Relaxed structures: amorphous Nb71Ba29 oxide

A learned potential made each cell by melting and quenching, and DFT then relaxed it at 0 K.

A cell of the glass, with its volume free (Ba10Nb24O70), relaxed in r2SCAN+rVV10:
104
Lattice="11.9305 0 0 0 11.9305 0 0 0 11.9305" pbc="T T T"
O 10.745 6.383 0.149
O 9.425 9.344 0.096
Nb 6.719 11.326 0.238
O 10.587 1.067 0.388
Ba 1.504 5.59 0.404
O 8.122 5.919 0.544
Nb 10.159 11.079 0.623
Nb 2.684 1.43 1.001
O 9.353 3.428 0.966
O 6.727 1.279 1.224
Nb 5.688 2.768 1.221
Nb 9.646 5.248 1.29
Nb 11.124 2.471 1.628
O 0.997 1.774 1.748
Ba 6.707 7.927 1.748
O 11.568 4.317 1.77
O 6.853 10.565 1.841
O 11.137 8.436 1.947
O 3.022 11.839 1.879
O 2.835 8.121 1.986
O 3.761 2.577 2.303
O 3.235 5.364 2.445
O 10.073 10.855 2.475
O 6.02 3.644 2.928
O 9.528 5.673 3.14
O 10.529 2.06 3.246
Nb 3.036 7.073 3.404
O 8.712 8.441 3.52
Nb 10.57 9.155 3.553
Nb 3.292 3.866 3.823
O 4.914 7.508 3.755
O 7.102 6.012 3.904
O 1.111 6.392 3.869
O 1.647 3.468 4.311
Ba 3.955 0.198 4.426
Ba 8.751 0.471 4.428
O 0.4 9.301 4.374
Nb 8.671 6.797 4.544
Nb 6.551 3.201 4.728
O 6.342 1.387 4.824
O 8.349 3.182 4.828
O 10.64 7.448 4.813
Ba 11.07 4.033 4.893
O 3.798 5.501 4.921
O 10.301 10.475 5.018
O 4.28 2.915 5.102
O 2.544 8.041 5.152
Nb 5.544 6.438 5.292
Nb 0.725 7.503 5.338
O 7.182 7.823 5.576
O 5.31 10.225 5.708
O 11.264 0.859 5.937
O 1.738 11.215 5.861
O 6.096 4.688 6.009
Nb 11.921 10.74 6.069
O 8.808 5.8 6.245
Nb 6.757 9.479 6.515
O 8.036 10.715 6.48
O 4.956 7.217 6.813
O 0.695 6.422 6.909
O 0.175 8.88 6.899
Ba 3.342 9.432 7.405
O 11.194 3.273 7.52
Ba 3.845 4.43 7.544
Nb 11.091 1.249 7.774
O 8.812 8.105 7.832
O 11.386 11.178 7.874
Nb 8.621 6.35 8.069
O 9.425 1.097 8.429
O 6.341 9.428 8.366
O 10.425 6.011 8.5
Nb 0.261 7.736 8.627
O 1.618 3.781 8.766
Nb 11.721 4.565 8.91
O 4.172 11.34 8.969
O 6.919 6.89 9.109
Ba 9.036 10.397 9.085
O 0.487 1.313 9.192
O 3.675 2.146 9.205
O 1.589 8.744 9.167
O 8.16 4.844 9.508
O 0.83 6.126 9.556
O 5.232 4.733 9.696
O 10.853 8.401 9.841
Nb 1.924 2.282 9.939
O 4.149 8.555 9.92
Nb 5.905 8.38 9.981
Nb 4.613 0.641 10.162
O 6.447 0.802 10.208
O 11.138 3.78 10.375
Ba 8.65 2.325 10.634
Nb 6.629 5.366 10.573
O 2.52 0.638 11.095
O 6.76 9.59 11.149
O 5.845 6.952 11.386
O 8.538 11.686 11.528
O 1.843 3.105 11.574
Ba 2.541 9.891 11.731
O 0.95 7.982 11.762
Nb 11.102 8.252 11.825
O 4.855 11.377 11.759
O 4.395 2.112 11.925
O 6.54 3.87 11.923
O 11.735 10.405 11.884

A cell of the glass, with its volume free (Ba10Nb24O70), relaxed in r2SCAN+rVV10:
104
Lattice="11.8513 0 0 0 11.8513 0 0 0 11.8513" pbc="T T T"
O 3.708 4.652 0.246
Nb 10.055 11.694 0.167
O 7.22 5.069 0.319
Nb 11.752 3.062 0.768
O 1.15 4.567 0.955
O 9.127 10.054 1.022
Ba 5.301 8.866 1.123
O 10.109 3.665 1.154
O 1.77 11.748 1.171
O 6.487 11.313 1.428
O 5.375 6.17 1.588
Ba 3.799 1.711 1.7
O 8.612 7.07 1.652
O 10.793 11.61 2.021
Nb 7.337 5.897 2.151
O 0.256 2.103 2.363
O 3.252 8.291 2.604
Nb 0.849 0.2 2.688
Ba 2.702 5.714 2.733
Nb 9.346 10.115 2.869
O 8.138 4.649 3.189
O 10.867 8.996 3.209
O 7.7 9.287 3.168
O 5.917 1.401 3.304
O 4.608 10.686 3.277
Nb 6.411 11.578 3.304
O 1.487 10.206 3.416
O 8.445 11.826 3.528
Ba 9.572 2.467 3.653
O 3.295 3.422 3.734
O 6.667 7.015 3.708
O 2.231 0.991 3.787
Nb 3.351 9.417 4.031
Ba 9.972 6.524 4.148
O 0.454 5.333 4.447
O 11.689 11.682 4.432
Nb 0.099 9.759 4.777
Nb 6.7 8.445 4.92
O 4.708 8.451 4.888
Nb 2.643 2.391 5.096
O 9.783 10.197 5.071
O 6.799 10.475 5.117
O 1.865 8.672 5.292
O 0.494 2.486 5.387
O 8.37 7.952 5.633
O 7.338 1.245 5.737
O 10.106 4.1 5.672
O 4.168 1.591 5.831
O 11.307 8.167 5.789
Nb 8.608 11.503 5.776
O 9.98 0.954 5.903
Nb 0.428 4.413 6.015
O 3.343 10.591 5.962
O 2.328 4.047 6.247
Nb 0.039 0.698 6.5
O 0.516 10.614 6.52
O 1.958 1.083 6.82
O 6.283 7.787 6.82
O 9.816 6.232 7.092
Nb 3.705 0.179 7.176
O 7.585 5.195 7.23
Nb 2.273 9.183 7.222
O 0.508 5.943 7.32
Nb 9.257 4.194 7.415
O 5.536 11.714 7.439
Nb 7.981 7.107 7.498
Nb 6.949 1.303 7.572
Nb 11.079 7.702 7.614
O 8.174 11.476 7.564
O 3.441 7.898 7.672
O 11.36 3.728 7.769
O 8.436 2.565 7.942
O 5.646 2.671 7.923
Ba 4.147 5.334 7.852
O 9.491 8.546 8.049
O 11.485 0.784 8.202
O 0.758 8.676 8.25
O 2.915 10.55 8.399
O 3.742 1.024 9.043
Ba 5.467 9.234 8.954
O 9.648 4.681 9.23
Nb 11.702 5.081 9.156
O 7.472 7.342 9.217
O 11.105 6.818 9.51
O 6.661 1.001 9.6
O 3.348 3.48 9.657
O 1.72 5.442 9.695
Nb 4.931 2.321 9.754
O 5.722 4.201 10.137
Ba 1.314 0.122 10.188
O 0.029 3.854 10.63
O 7.36 10.187 10.625
O 5.091 7.086 10.794
O 10.783 10.618 10.779
Ba 8.409 3.147 10.856
Ba 9.282 8.286 10.886
Nb 2.161 4.115 11.044
O 4.872 10.842 11.156
Nb 6.515 11.664 11.258
O 5.348 1.789 11.511
O 1.876 2.347 11.602
Nb 5.412 5.479 11.568
O 11.113 1.41 11.669
O 8.391 0.699 11.781

A cell of the glass, with its volume free (Ba10Nb24O70), relaxed in r2SCAN+rVV10:
104
Lattice="11.8338 0 0 0 11.8338 0 0 0 11.8338" pbc="T T T"
O 10.73 4.92 0.189
O 7.161 1.151 0.291
O 4.019 1.773 0.261
Nb 4.641 7.265 0.33
O 7.73 9.899 0.306
Ba 5.737 3.969 0.377
Ba 8.936 6.781 0.487
O 9.763 11.564 0.895
O 3.837 5.774 0.969
O 11.057 8.325 1.096
Nb 6.06 9.906 1.142
O 5.129 11.459 1.073
O 9.546 2.667 1.38
Nb 10.891 10.065 1.631
Ba 1.285 5.342 1.711
O 4.875 8.476 1.803
O 1.991 0.381 1.88
O 7.58 4.601 2.027
Nb 3.517 1.641 2.081
O 2.529 3.084 2.375
Nb 8.856 3.677 2.843
O 6.795 9.836 2.932
O 5.155 2.174 3.039
O 9.511 9.938 2.971
O 0.336 10.465 2.968
O 10.399 4.792 3.077
O 9.048 7.293 3.068
O 2.585 8.07 3.539
O 3.482 0.429 3.821
Nb 1.588 11.69 3.764
Nb 8.174 8.866 3.925
O 11.791 7.258 4.033
O 8.458 2.422 4.217
O 0.517 1.127 4.416
Nb 10.247 6.283 4.371
O 6.598 7.629 4.466
Ba 4.633 9.602 4.533
O 8.161 4.899 4.719
O 1.988 5.478 4.686
Nb 4.98 1.61 4.913
Nb 1.793 7.255 4.893
Ba 9.742 0.125 4.955
O 8.285 9.915 5.356
O 1.991 10.545 5.352
O 5.585 0.025 5.452
O 9.02 7.311 5.576
Ba 0.915 3.356 5.826
O 10.898 5.286 5.772
Nb 7.21 6.491 5.826
O 3.565 2.26 5.88
O 6.365 2.733 5.903
Nb 8.107 3.426 6.045
O 3.507 7.66 6.122
O 5.471 5.586 6.257
O 9.787 2.58 6.412
O 0.863 8.203 6.49
O 11.497 10.935 6.755
Nb 1.245 9.928 7.046
O 8.137 5.112 7.163
O 6.656 7.518 7.272
Nb 4.627 6.93 7.395
O 9.428 0.307 7.817
O 9.442 9.041 7.799
Ba 4.526 3.31 8.036
Ba 10.636 6.649 7.987
O 7.977 2.898 8.121
O 2.753 10.133 8.144
O 11.67 2.143 8.218
Nb 9.765 2.081 8.387
O 3.489 5.859 8.422
Nb 10.293 10.46 8.407
O 0.974 4.978 8.487
O 4.785 8.511 8.515
O 0.222 9.973 9
O 2.268 2.42 9.224
Nb 7.844 4.732 9.241
O 1.007 7.573 9.19
O 6.078 5.018 9.306
O 10.189 3.856 9.399
Nb 0.798 3.393 9.534
O 8.513 6.387 9.549
Ba 7.372 8.798 9.508
Nb 3.754 9.565 9.818
Nb 2.068 6.247 9.904
O 5.624 2.226 10.047
O 9.393 10.668 10.05
O 4.151 11.423 10.124
O 6.881 11.447 10.168
O 9.373 1.49 10.323
O 10.456 8.085 10.354
O 3.584 7.369 10.493
O 2.209 9.561 10.766
O 1.755 4.63 10.86
Nb 0.243 8.614 10.898
Ba 1.689 0.361 11.043
Nb 5.549 0.712 10.985
O 8.188 4.022 11.041
O 11.796 2.542 11.101
O 5.187 9.218 11.211
Nb 8.521 0.033 11.361
Nb 10.034 3.377 11.456
O 1.211 7.087 11.582
O 6.305 6.668 11.802
O 0.016 10.38 11.776
